Relaxed point defects in Ca2PbO4 (Pbam)

Each is one defect in a periodic cell, named by the atoms that it adds and removes. Nearby atoms may have rearranged, and its site needn't be the most stable one. Unless it was free, the lattice is the bulk crystal's, which may come from another functional.

Ca in place of one Pb atom (Ca25O48Pb11, charge -1, atomic moments summing to 0.9 μB), relaxed in r2SCAN:
84
Lattice="5.8328 -9.7811 0 5.8328 9.7811 0 5.8328 0 10.1607" pbc="T T T"
O 7.345 -4.438 -0.001
O 4.455 -0.485 -0.001
Ca 6.255 3.102 -0.001
O 4.324 4.435 0
O 7.935 -6.861 1.691
Pb 8.751 -4.892 1.691
O 3.735 -2.929 1.691
O 9.567 -2.923 1.691
O 6.659 -1.963 1.69
Pb 5.834 -0.001 1.691
Ca 11.667 0 1.692
O 5.01 1.961 1.691
O 10.799 2.069 1.691
O 7.933 2.927 1.691
Pb 8.75 4.89 1.691
O 6.703 7.71 1.691
Ca 6.261 -6.678 3.394
O 10.156 -5.346 3.383
O 7.345 -4.438 3.383
Ca 5.414 -3.104 3.382
Ca 11.24 -3.104 3.395
Ca 8.342 -1.754 3.394
O 4.456 -0.485 3.383
O 7.215 0.481 3.382
Ca 9.184 1.743 3.396
Ca 3.327 1.751 3.395
Ca 6.256 3.103 3.384
O 10.155 4.436 3.386
O 7.346 5.344 3.387
Ca 8.318 8.035 3.397
O 10.2 -0.441 3.485
O 13.134 0.437 3.486
Pb 11.666 -0.001 5.043
O 7.945 -6.85 5.088
Pb 8.75 -4.892 5.077
O 9.556 -2.934 5.089
O 6.654 -1.97 5.076
O 12.477 -1.993 5.098
Pb 5.835 -0.001 5.087
O 5.016 1.968 5.076
O 10.857 1.991 5.097
O 7.937 2.926 5.079
Pb 8.75 4.89 5.081
O 9.566 6.853 5.08
Ca 9.176 -8.019 6.775
O 10.155 -5.35 6.772
O 7.346 -4.435 6.772
Ca 11.245 -3.112 6.77
Ca 8.325 -1.765 6.775
Ca 14.159 -1.765 6.767
O 4.44 -0.467 6.758
O 10.271 -0.468 6.785
O 7.23 0.465 6.756
O 13.063 0.465 6.785
Ca 9.176 1.762 6.767
Ca 6.257 3.11 6.772
Ca 12.089 3.111 6.771
O 10.154 4.431 6.77
O 7.347 5.347 6.771
Ca 11.246 6.668 6.772
O 10.857 -7.79 8.446
O 6.644 -1.994 8.446
Pb 8.75 -4.892 8.461
O 9.566 -2.929 8.463
O 12.487 -1.97 8.466
Pb 5.836 -0.001 8.5
Pb 11.666 -0.002 8.454
O 10.848 1.968 8.466
O 7.946 2.932 8.455
O 13.769 2.925 8.463
Pb 8.751 4.89 8.466
O 9.557 6.847 8.454
Ca 12.094 -6.679 10.149
Ca 14.175 -1.754 10.148
Ca 8.318 -1.747 10.145
O 16.033 -0.439 10.057
O 7.301 0.437 10.059
Ca 15.017 1.744 10.147
Ca 9.16 1.75 10.148
Ca 11.241 6.675 10.148
O 10.155 -5.346 10.156
Ca 11.246 -3.104 10.159
O 13.046 0.483 10.159
O 13.179 5.344 10.156

Pb in place of one O atom (Ca24O47Pb13, charge +2), loosely relaxed in r2SCAN:
84
Lattice="5.8328 -9.7811 0 5.8328 9.7811 0 5.8328 0 10.1607" pbc="T T T"
O 4.339 4.398 0.005
Pb 1.286 0.65 1.37
O 7.94 -6.91 1.643
Pb 5.818 0.001 1.647
O 11.077 1.796 1.614
Pb 8.779 -4.891 1.688
O 3.697 -2.915 1.696
O 9.626 -2.892 1.683
O 6.621 -1.982 1.666
Pb 10.293 -0.624 1.74
O 5.096 2.017 1.682
O 8.046 2.897 1.668
Pb 8.789 4.875 1.691
O 6.454 8.058 1.663
O 10.159 -5.389 3.348
O 7.39 -4.409 3.345
O 4.434 -0.441 3.327
O 7.221 0.487 3.321
Ca 6.279 -6.647 3.422
Ca 5.374 -3.125 3.353
Ca 9.208 1.786 3.446
Ca 3.481 1.872 3.436
Ca 6.335 3.1 3.353
O 10.187 4.412 3.357
O 7.371 5.334 3.355
Ca 8.317 8.04 3.405
Ca 11.295 -3.223 3.455
Ca 8.195 -1.912 3.478
O 13.206 0.534 3.474
O 9.946 -0.44 3.997
Pb 5.865 0.018 4.971
O 9.564 6.845 5.05
O 7.975 -6.839 5.072
Pb 8.78 -4.909 5.101
O 9.591 -2.989 5.085
O 6.62 -1.978 5.089
O 12.492 -1.959 5.064
Pb 11.683 0.018 5.143
O 5.084 2.002 5.07
O 10.932 2.016 5.087
O 7.985 2.919 5.065
Pb 8.776 4.884 5.061
O 4.409 -0.449 6.57
Ca 9.193 -7.997 6.741
Ca 8.384 -1.725 6.739
O 7.233 0.475 6.734
Ca 6.306 3.108 6.733
O 10.173 4.413 6.74
Ca 11.267 6.632 6.717
O 10.191 -5.375 6.78
O 7.366 -4.427 6.783
Ca 11.269 -3.132 6.778
Ca 14.168 -1.77 6.753
O 13.095 0.462 6.786
Ca 9.228 1.765 6.753
Ca 12.13 3.134 6.773
O 7.368 5.329 6.757
O 10.291 -0.425 6.879
Pb 5.707 -0.039 8.22
Pb 8.789 -4.892 8.435
O 9.581 -2.93 8.445
O 12.452 -1.989 8.438
O 10.955 2.036 8.434
Pb 8.785 4.87 8.408
O 9.606 6.806 8.415
O 10.953 -7.788 8.452
O 6.702 -1.889 8.482
Pb 11.674 0.013 8.475
O 7.968 2.897 8.491
O 13.84 2.926 8.459
O 15.853 -0.467 9.595
Ca 14.047 -1.89 10.035
Ca 12.07 -6.476 10.069
Ca 8.355 -1.941 10.127
O 10.169 -0.385 10.142
O 13.043 0.47 10.148
Ca 15.056 1.755 10.087
Ca 9.448 2.027 10.086
Ca 11.273 6.599 10.072
O 10.176 -5.303 10.153
O 13.244 -4.38 10.154
Ca 11.235 -3.105 10.152
Ca 12.226 3.131 10.156
O 13.224 5.398 10.156

Pb in place of one O atom (Ca24O47Pb13, charge +4), loosely relaxed in r2SCAN:
84
Lattice="5.8328 -9.7811 0 5.8328 9.7811 0 5.8328 0 10.1607" pbc="T T T"
O 4.339 -5.356 0.006
Ca 5.441 -3.119 0.001
Ca 8.287 -1.788 0.004
O 4.378 -0.471 0.015
O 10.28 -0.507 0.042
O 7.253 0.452 0.01
Ca 9.172 1.763 0.016
Ca 6.394 3.181 0.015
O 4.342 4.478 0.007
O 7.399 5.391 0.008
Ca 5.384 6.66 0.014
Ca 2.51 -2.192 0.1
Ca 3.642 2.302 0.169
O 10.905 1.916 1.642
O 7.918 -6.827 1.675
Pb 8.71 -4.809 1.734
O 9.579 -2.877 1.693
O 6.64 -1.985 1.684
Pb 5.839 -0.013 1.687
O 7.977 2.905 1.7
Pb 8.809 4.832 1.735
O 6.664 7.891 1.654
O 3.773 -2.988 1.753
Pb 11.545 -0.055 1.835
O 5.13 1.989 1.753
O 4.416 -0.462 3.345
Ca 6.274 -6.659 3.382
O 10.135 -5.35 3.352
O 7.357 -4.405 3.408
Ca 5.41 -3.137 3.391
Ca 11.233 -3.144 3.399
Ca 8.295 -1.791 3.387
O 7.25 0.426 3.366
O 13.034 0.448 3.383
Ca 3.34 1.751 3.378
Ca 9.144 1.768 3.387
Ca 6.247 3.154 3.394
O 10.156 4.38 3.423
O 7.349 5.393 3.356
Ca 8.337 8.018 3.406
O 10.222 -0.467 3.462
Pb 5.818 0.002 4.979
O 10.908 1.964 5.036
O 7.92 2.952 5.049
Pb 8.705 4.924 5.037
O 7.935 -6.871 5.063
Pb 8.787 -4.937 5.064
O 9.597 -2.97 5.075
O 6.593 -1.963 5.094
O 12.4 -1.949 5.115
Pb 11.672 0.02 5.109
O 5.015 1.951 5.065
O 9.538 6.85 5.088
O 4.241 -0.458 6.61
Ca 9.347 2.143 6.617
Ca 9.144 -7.977 6.72
Ca 8.278 -2.037 6.665
Ca 11.208 6.569 6.712
O 10.17 -5.439 6.766
O 7.383 -4.404 6.777
Ca 11.256 -3.227 6.793
Ca 14.075 -1.824 6.764
O 7.049 0.516 6.812
O 12.99 0.49 6.784
Ca 6.266 3.015 6.771
Ca 12.167 3.141 6.787
O 10.142 4.395 6.771
O 7.371 5.314 6.809
O 9.914 -0.257 7.039
Pb 5.392 -0.166 8.3
O 9.574 -2.968 8.443
O 9.62 6.913 8.442
O 10.849 -7.897 8.514
Pb 8.809 -4.945 8.452
O 12.437 -1.951 8.453
O 6.714 -1.799 8.523
Pb 11.705 0.038 8.514
O 10.892 2.011 8.502
O 7.995 2.83 8.514
O 13.797 2.907 8.472
Pb 8.765 4.933 8.458
Pb 8.388 0.282 8.618
Ca 12.075 -6.579 10.149
O 13.22 -4.406 10.125

Pb in place of one O atom (Ca24O47Pb13, charge +6), loosely relaxed in r2SCAN:
84
Lattice="5.8328 -9.7811 0 5.8328 9.7811 0 5.8328 0 10.1607" pbc="T T T"
O 4.34 -5.406 0.021
Ca 8.28 -1.789 0.007
O 7.178 0.455 0.005
Ca 9.157 1.792 0.037
Ca 6.393 3.21 0.007
O 7.391 5.396 0.002
Ca 5.392 6.658 0.05
Ca 2.516 -2.18 0.13
O 10.23 -0.505 0.081
Ca 3.625 2.237 0.17
O 6.604 -1.959 1.645
O 10.919 1.906 1.648
O 7.926 -6.824 1.683
Pb 8.715 -4.839 1.746
O 3.81 -2.994 1.738
O 9.552 -2.906 1.674
O 7.97 2.906 1.716
Pb 8.811 4.835 1.734
O 6.645 7.876 1.667
Pb 11.566 -0.053 1.84
Pb 5.947 0.034 1.776
O 5.151 1.963 1.751
O 10.152 -5.37 3.338
O 4.456 -0.484 3.319
Ca 6.283 -6.634 3.377
O 7.363 -4.38 3.401
Ca 5.408 -3.136 3.388
Ca 11.234 -3.136 3.395
Ca 8.326 -1.815 3.402
O 7.308 0.408 3.415
O 13.08 0.426 3.376
Ca 3.344 1.742 3.372
Ca 9.175 1.773 3.395
Ca 6.266 3.168 3.405
O 10.151 4.383 3.438
O 7.35 5.41 3.355
Ca 8.347 8.006 3.392
O 10.246 -0.486 3.463
Pb 5.816 -0.022 4.987
O 10.945 1.959 5.034
Pb 8.686 4.932 5.024
O 7.949 -6.865 5.052
Pb 8.807 -4.948 5.053
O 9.62 -2.993 5.071
O 6.605 -1.959 5.112
O 12.412 -1.962 5.128
Pb 11.721 0.02 5.064
O 5.041 1.921 5.068
O 7.926 2.97 5.066
O 9.52 6.846 5.098
O 4.249 -0.487 6.58
Ca 9.394 2.201 6.6
Ca 9.151 -7.958 6.712
Ca 8.306 -2.136 6.666
Ca 11.187 6.569 6.675
O 10.171 -5.451 6.763
O 7.384 -4.376 6.793
Ca 11.267 -3.255 6.796
Ca 14.072 -1.81 6.767
O 13.024 0.472 6.769
O 7.014 0.581 6.814
Ca 6.269 2.996 6.793
Ca 12.204 3.184 6.778
O 10.151 4.409 6.812
O 7.391 5.254 6.9
O 9.895 -0.262 6.998
Pb 5.267 -0.158 8.342
Pb 11.702 0.082 8.446
Pb 8.347 0.278 8.407
O 9.675 6.993 8.446
O 10.806 -7.884 8.517
Pb 8.817 -4.958 8.468
O 9.605 -2.986 8.47
O 12.377 -1.906 8.486
O 10.936 2.023 8.475
O 13.798 2.898 8.47
Pb 8.845 4.992 8.473
O 6.885 -1.509 8.625
O 7.981 2.481 8.575
O 13.242 -4.475 10.067
O 9.507 -0.132 10.075
O 10.177 4.463 10.124
Ca 12.083 -6.641 10.151
Ca 11.292 -3.24 10.158

Pb in place of one O atom (Ca24O47Pb13, charge -2), loosely relaxed in r2SCAN:
84
Lattice="5.8328 -9.7811 0 5.8328 9.7811 0 5.8328 0 10.1607" pbc="T T T"
Ca 5.389 -3.092 0.014
Ca 2.462 -1.991 0.011
O 4.319 -0.39 0.004
Ca 6.412 3.066 0.009
Ca 6.202 -6.452 0.12
Ca 8.219 -1.878 0.082
Ca 9.268 1.797 0.052
Ca 3.618 2.09 0.075
Ca 5.471 6.47 0.111
O 4.464 4.337 0.233
O 7.255 -4.383 0.251
O 9.802 -0.379 0.4
Pb 11.761 0.064 1.639
O 7.97 -6.927 1.702
O 9.564 -2.955 1.726
O 3.769 -2.933 1.691
O 6.628 -1.952 1.72
Pb 5.827 0.007 1.685
O 10.819 2.217 1.737
O 7.969 2.908 1.707
Pb 8.805 4.865 1.719
O 6.707 7.602 1.685
Pb 8.766 -4.911 1.755
O 5.096 1.989 1.771
O 4.472 -0.485 3.323
Ca 9.23 1.723 3.339
Ca 6.268 -6.646 3.403
O 10.185 -5.343 3.437
O 7.361 -4.449 3.44
Ca 5.43 -3.094 3.382
Ca 11.282 -3.105 3.372
Ca 8.388 -1.72 3.375
O 10.35 -0.45 3.405
O 7.261 0.437 3.369
Ca 3.376 1.731 3.44
Ca 6.306 3.137 3.389
O 10.209 4.506 3.378
O 7.38 5.317 3.362
Ca 8.331 8.007 3.37
O 13.208 0.409 3.568
Pb 5.843 0.007 5.044
O 10.92 1.976 5.041
O 8.001 2.907 5.033
Pb 8.779 4.885 5.044
O 8.003 -6.871 5.087
Pb 8.787 -4.892 5.08
O 9.553 -2.903 5.088
O 6.652 -1.978 5.093
O 12.449 -2.005 5.07
Pb 11.717 0 5.07
O 5.101 2.017 5.069
O 9.574 6.854 5.068
O 4.107 -0.362 6.299
O 7.401 0.479 6.57
O 10.277 4.381 6.595
O 7.258 5.342 6.584
Ca 11.222 -3.119 6.748
Ca 14.063 -1.811 6.667
Ca 9.317 1.886 6.659
Ca 6.291 3.183 6.724
Ca 11.303 6.496 6.698
Ca 9.245 -7.973 6.759
O 10.17 -5.364 6.776
O 7.394 -4.495 6.761
Ca 8.304 -1.78 6.778
O 10.267 -0.441 6.777
O 13.031 0.497 6.839
Ca 12.18 3.062 6.757
Pb 8.779 -4.9 8.447
O 9.583 -2.927 8.443
O 10.899 2.039 8.445
Pb 8.748 4.957 8.444
O 9.633 7.171 8.43
O 11.092 -7.746 8.547
O 6.657 -2.182 8.485
O 12.45 -1.986 8.471
Pb 11.612 0.003 8.469
O 7.961 2.784 8.47
O 13.863 2.892 8.463
Pb 10.681 9.068 8.481
Pb 7.185 0.75 8.746
O 10.15 -5.262 10.13
O 12.944 0.553 10.135
O 13.258 5.281 10.152

Pb in place of one O atom (Ca24O47Pb13, charge +3, atomic moments summing to 0.8 μB), loosely relaxed in r2SCAN:
84
Lattice="5.8328 -9.7811 0 5.8328 9.7811 0 5.8328 0 10.1607" pbc="T T T"
O 7.411 -4.373 0.004
O 4.329 4.409 0.02
Pb 1.373 0.669 1.375
O 7.911 -6.904 1.644
Pb 5.814 0.005 1.648
O 11.065 1.687 1.612
Pb 8.771 -4.872 1.688
O 3.7 -2.918 1.696
O 9.63 -2.831 1.683
O 6.608 -1.98 1.663
Pb 10.433 -0.645 1.726
O 5.091 2.02 1.684
O 8.042 2.898 1.668
Pb 8.784 4.878 1.693
O 6.496 8.036 1.656
O 10.146 -5.379 3.334
O 7.391 -4.398 3.334
O 4.435 -0.434 3.336
O 7.23 0.475 3.324
Ca 6.279 -6.646 3.425
Ca 5.372 -3.13 3.354
Ca 9.193 1.799 3.435
Ca 3.491 1.889 3.446
Ca 6.331 3.104 3.354
O 10.185 4.394 3.354
O 7.371 5.334 3.357
Ca 8.331 8.03 3.408
Ca 11.291 -3.236 3.461
Ca 8.179 -1.907 3.456
O 13.224 0.534 3.477
O 9.99 -0.456 3.835
Pb 5.863 0.015 4.98
O 7.964 -6.826 5.068
Pb 8.768 -4.894 5.106
O 9.581 -2.972 5.076
O 6.615 -1.976 5.094
O 12.479 -1.946 5.05
Pb 11.716 0.028 5.139
O 5.085 1.995 5.08
O 10.921 1.984 5.07
O 7.981 2.919 5.068
Pb 8.773 4.883 5.06
O 9.561 6.844 5.05
O 4.41 -0.454 6.631
Ca 9.188 -7.993 6.739
Ca 8.37 -1.739 6.745
O 7.237 0.472 6.738
Ca 6.303 3.11 6.733
O 10.166 4.412 6.745
Ca 11.253 6.637 6.717
O 10.184 -5.378 6.775
O 7.361 -4.412 6.786
Ca 11.257 -3.127 6.774
Ca 14.159 -1.778 6.753
O 10.29 -0.43 6.813
O 13.101 0.46 6.794
Ca 9.22 1.77 6.757
Ca 12.126 3.14 6.773
O 7.363 5.34 6.754
Pb 5.728 -0.033 8.243
Pb 8.787 -4.894 8.433
O 9.577 -2.931 8.444
O 12.439 -1.987 8.433
O 10.953 2.03 8.421
Pb 8.772 4.884 8.403
O 9.598 6.82 8.425
O 10.943 -7.821 8.472
O 6.683 -1.877 8.504
Pb 11.663 0.009 8.467
O 7.957 2.909 8.495
O 13.835 2.927 8.455
O 15.875 -0.482 9.739
Ca 14.026 -1.889 10.048
Ca 12.072 -6.477 10.069
Ca 8.364 -1.945 10.127
O 10.162 -0.373 10.128
O 13.043 0.467 10.147
Ca 15.032 1.768 10.094
Ca 9.458 2.052 10.076
Ca 11.269 6.575 10.069
O 10.171 -5.322 10.156
Ca 11.229 -3.115 10.151
Ca 12.224 3.132 10.156
O 13.225 5.393 10.154

Pb in place of one O atom (Ca24O47Pb13, charge +5, atomic moments summing to 0.8 μB), loosely relaxed in r2SCAN:
84
Lattice="5.8328 -9.7811 0 5.8328 9.7811 0 5.8328 0 10.1607" pbc="T T T"
O 4.339 -5.379 0.014
Ca 8.281 -1.799 0.001
O 7.206 0.452 0.012
Ca 9.16 1.778 0.029
Ca 6.39 3.201 0.009
O 7.394 5.392 0.006
Ca 5.387 6.657 0.026
Ca 2.519 -2.199 0.122
O 10.255 -0.509 0.052
Ca 3.638 2.258 0.16
O 10.908 1.908 1.644
O 7.924 -6.834 1.675
Pb 8.716 -4.829 1.731
O 9.562 -2.89 1.683
O 6.598 -1.958 1.654
Pb 5.859 0.015 1.719
O 7.971 2.906 1.709
Pb 8.809 4.832 1.736
O 6.654 7.886 1.656
O 3.793 -2.995 1.752
Pb 11.551 -0.055 1.841
O 5.138 1.984 1.757
O 10.14 -5.359 3.345
O 4.435 -0.467 3.344
Ca 6.277 -6.652 3.376
O 7.36 -4.393 3.396
Ca 5.406 -3.139 3.392
Ca 11.231 -3.136 3.393
Ca 8.301 -1.801 3.387
O 7.262 0.417 3.378
O 13.058 0.436 3.375
Ca 3.339 1.751 3.375
Ca 9.153 1.766 3.393
Ca 6.257 3.164 3.4
O 10.153 4.381 3.431
O 7.35 5.404 3.36
Ca 8.339 8.01 3.402
O 10.226 -0.478 3.453
Pb 5.824 -0.004 4.989
O 10.923 1.956 5.035
Pb 8.695 4.929 5.038
O 7.941 -6.869 5.058
Pb 8.793 -4.943 5.057
O 9.606 -2.982 5.066
O 6.595 -1.954 5.104
O 12.405 -1.953 5.122
Pb 11.693 0.018 5.071
O 5.029 1.934 5.072
O 7.921 2.962 5.055
O 9.531 6.849 5.092
O 4.256 -0.478 6.613
Ca 9.361 2.16 6.613
Ca 9.147 -7.969 6.72
Ca 8.289 -2.094 6.662
Ca 11.192 6.569 6.702
O 10.169 -5.443 6.763
O 7.383 -4.386 6.783
Ca 11.259 -3.238 6.792
Ca 14.077 -1.829 6.771
O 13.004 0.477 6.768
O 7.048 0.566 6.832
Ca 6.272 3.01 6.788
Ca 12.18 3.167 6.781
O 10.145 4.401 6.785
O 7.38 5.294 6.855
O 9.898 -0.269 7.022
Pb 5.348 -0.15 8.329
O 9.641 6.934 8.446
O 10.829 -7.885 8.521
Pb 8.811 -4.954 8.461
O 9.587 -2.98 8.454
O 12.403 -1.922 8.469
Pb 11.701 0.065 8.483
Pb 8.391 0.257 8.526
O 10.918 2.022 8.479
O 8.003 2.74 8.531
O 13.797 2.9 8.469
Pb 8.799 4.93 8.471
O 6.816 -1.664 8.577
O 13.229 -4.429 10.1
O 9.963 -0.313 10.132
Ca 12.082 -6.607 10.15
Ca 11.277 -3.183 10.153
O 10.18 4.466 10.155

Pb in place of one Ca atom (Ca23O48Pb13, charge +2), loosely relaxed in r2SCAN:
84
Lattice="5.8328 -9.7811 0 5.8328 9.7811 0 5.8328 0 10.1607" pbc="T T T"
O 1.389 0.49 -0.001
O 7.847 -6.853 1.588
O 10.942 2.045 1.592
Pb 8.756 -4.87 1.701
O 3.743 -2.954 1.686
O 9.554 -2.909 1.664
O 6.667 -1.964 1.684
Pb 5.83 -0.003 1.697
Pb 11.685 -0.021 1.691
O 4.998 1.964 1.688
O 7.956 2.923 1.684
Pb 8.747 4.886 1.722
O 6.656 7.794 1.68
O 10.261 -0.397 3.335
Ca 6.252 -6.649 3.424
O 10.121 -5.392 3.351
O 7.347 -4.451 3.355
Ca 5.42 -3.11 3.388
Ca 11.248 -3.128 3.38
Ca 8.332 -1.745 3.382
O 4.431 -0.467 3.392
O 7.228 0.488 3.385
O 13.055 0.481 3.358
Ca 3.342 1.76 3.391
Ca 9.167 1.798 3.391
Ca 6.254 3.101 3.376
O 10.145 4.41 3.395
O 7.342 5.342 3.398
Ca 8.332 7.998 3.387
O 7.938 -6.859 5.07
Pb 8.747 -4.891 5.07
O 9.566 -2.931 5.059
O 6.647 -1.956 5.088
O 12.48 -1.956 5.066
Pb 5.836 0.006 5.081
Pb 11.668 0.006 5.074
O 5.012 1.965 5.079
O 10.844 1.965 5.077
O 7.936 2.922 5.086
Pb 8.747 4.89 5.086
O 9.567 6.849 5.095
Ca 6.252 3.134 6.733
Ca 9.168 -7.984 6.764
O 10.146 -5.368 6.759
O 7.341 -4.439 6.758
Ca 11.25 -3.108 6.766
Ca 8.331 -1.784 6.768
Ca 14.164 -1.746 6.772
O 10.263 -0.467 6.762
O 4.429 -0.398 6.822
O 7.222 0.48 6.797
O 13.061 0.488 6.769
Ca 9.174 1.761 6.765
Ca 12.086 3.101 6.778
O 10.121 4.389 6.804
O 7.345 5.332 6.8
Ca 11.248 6.652 6.774
Pb 8.748 -4.893 8.433
O 9.575 -2.952 8.469
O 6.655 -1.987 8.475
O 12.5 -1.963 8.471
Pb 5.852 -0.021 8.467
Pb 11.663 -0.002 8.456
O 10.83 1.965 8.467
O 13.789 2.925 8.47
Pb 8.757 4.913 8.453
O 9.555 6.873 8.491
O 10.941 -7.737 8.563
O 7.846 2.93 8.567
Pb 12.093 -6.656 10.158
O 10.26 -5.399 10.158
O 13.075 -4.577 10.157
Ca 11.241 -3.072 10.157
Ca 8.335 -1.806 10.157
Ca 14.182 -1.688 10.157
O 10.27 -0.492 10.157
O 16.113 -0.403 10.159
O 13.048 0.494 10.157
Ca 9.208 1.721 10.158
Ca 14.974 1.774 10.158
Ca 12.084 3.105 10.158
O 10.108 4.423 10.157
O 13.23 5.331 10.157
Ca 11.258 6.641 10.157
